Relaxed crystal structures

RaMg2FeH8 (P-3m1), relaxed in r2SCAN:
{"group": "P-3m1", "cell": {"a": 4.567, "c": 7.11}, "sites": [["Ra", "1a", 0, 0, 0], ["Mg", "2d", "1/3", "2/3", 0.3941], ["Fe", "1b", 0, 0, 0.5], ["H", "2d", "1/3", "2/3", 0.1249], ["H", "6i", 0.1591, 0.8409, 0.6313]]}

EuMg2FeH8 (P-3m1), relaxed in r2SCAN:
{"group": "P-3m1", "cell": {"a": 4.445, "c": 6.402}, "sites": [["Eu", "1a", 0, 0, 0], ["Mg", "2d", "1/3", "2/3", 0.3755], ["Fe", "1b", 0, 0, 0.5], ["H", "2d", "1/3", "2/3", 0.0775], ["H", "6i", 0.1614, 0.8386, 0.6474]]}

SrMg2FeH8 (P-3m1), no spin, relaxed in r2SCAN:
{"group": "P-3m1", "cell": {"a": 4.468, "c": 6.54}, "sites": [["Sr", "1a", 0, 0, 0], ["Mg", "2d", "1/3", "2/3", 0.3792], ["Fe", "1b", 0, 0, 0.5], ["H", "2d", "1/3", "2/3", 0.0883], ["H", "6i", 0.1611, 0.8389, 0.643]]}

MnFeBe4 (P-3m1), relaxed in r2SCAN:
{"group": "P-3m1", "cell": {"a": 4.236, "c": 6.908}, "sites": [["Be", "1a", 0, 0, 0], ["Be", "1b", 0, 0, 0.5], ["Fe", "2d", "1/3", "2/3", 0.0615], ["Mn", "2d", "1/3", "2/3", 0.4386], ["Be", "6i", 0.8301, 0.1699, 0.2453]]}

CrFeBe4 (P-3m1), relaxed in r2SCAN:
{"group": "P-3m1", "cell": {"a": 4.243, "c": 6.944}, "sites": [["Be", "1a", 0, 0, 0], ["Be", "1b", 0, 0, 0.5], ["Fe", "2d", "1/3", "2/3", 0.0606], ["Cr", "2d", "1/3", "2/3", 0.4414], ["Be", "6i", 0.8303, 0.1697, 0.2429]]}

Cr4FeBe7 (P-3m1), relaxed in r2SCAN:
{"group": "P-3m1", "cell": {"a": 4.36, "c": 7.177}, "sites": [["Fe", "1a", 0, 0, 0], ["Be", "1b", 0, 0, 0.5], ["Cr", "2d", "1/3", "2/3", 0.0703], ["Cr", "2d", "1/3", "2/3", 0.4393], ["Be", "6i", 0.8308, 0.1692, 0.2549]]}

FeBe5 (P-3m1), relaxed in r2SCAN:
{"group": "P-3m1", "cell": {"a": 4.169, "c": 6.725}, "sites": [["Be", "1a", 0, 0, 0], ["Be", "1b", 0, 0, 0.5], ["Fe", "2d", "1/3", "2/3", 0.0564], ["Be", "2d", "1/3", "2/3", 0.4341], ["Be", "6i", 0.8312, 0.1688, 0.2517]]}

VFeBe4 (P-3m1), relaxed in r2SCAN:
{"group": "P-3m1", "cell": {"a": 4.287, "c": 6.931}, "sites": [["Be", "1a", 0, 0, 0], ["Be", "1b", 0, 0, 0.5], ["Fe", "2d", "1/3", "2/3", 0.0665], ["V", "2d", "1/3", "2/3", 0.4329], ["Be", "6i", 0.83, 0.17, 0.2443]]}

Mn4FeBe7 (P-3m1), relaxed in r2SCAN:
{"group": "P-3m1", "cell": {"a": 4.349, "c": 7.196}, "sites": [["Fe", "1a", 0, 0, 0], ["Be", "1b", 0, 0, 0.5], ["Mn", "2d", "1/3", "2/3", 0.0731], ["Mn", "2d", "1/3", "2/3", 0.4446], ["Be", "6i", 0.8321, 0.1679, 0.255]]}

KFeMo2O8 (P-3m1), relaxed in r2SCAN:
{"group": "P-3m1", "cell": {"a": 5.685, "c": 7.049}, "sites": [["Fe", "1a", 0, 0, 0], ["K", "1b", 0, 0, 0.5], ["Mo", "2d", "1/3", "2/3", 0.2476], ["O", "2d", "1/3", "2/3", 0.492], ["O", "6i", 0.1617, 0.8383, 0.1684]]}
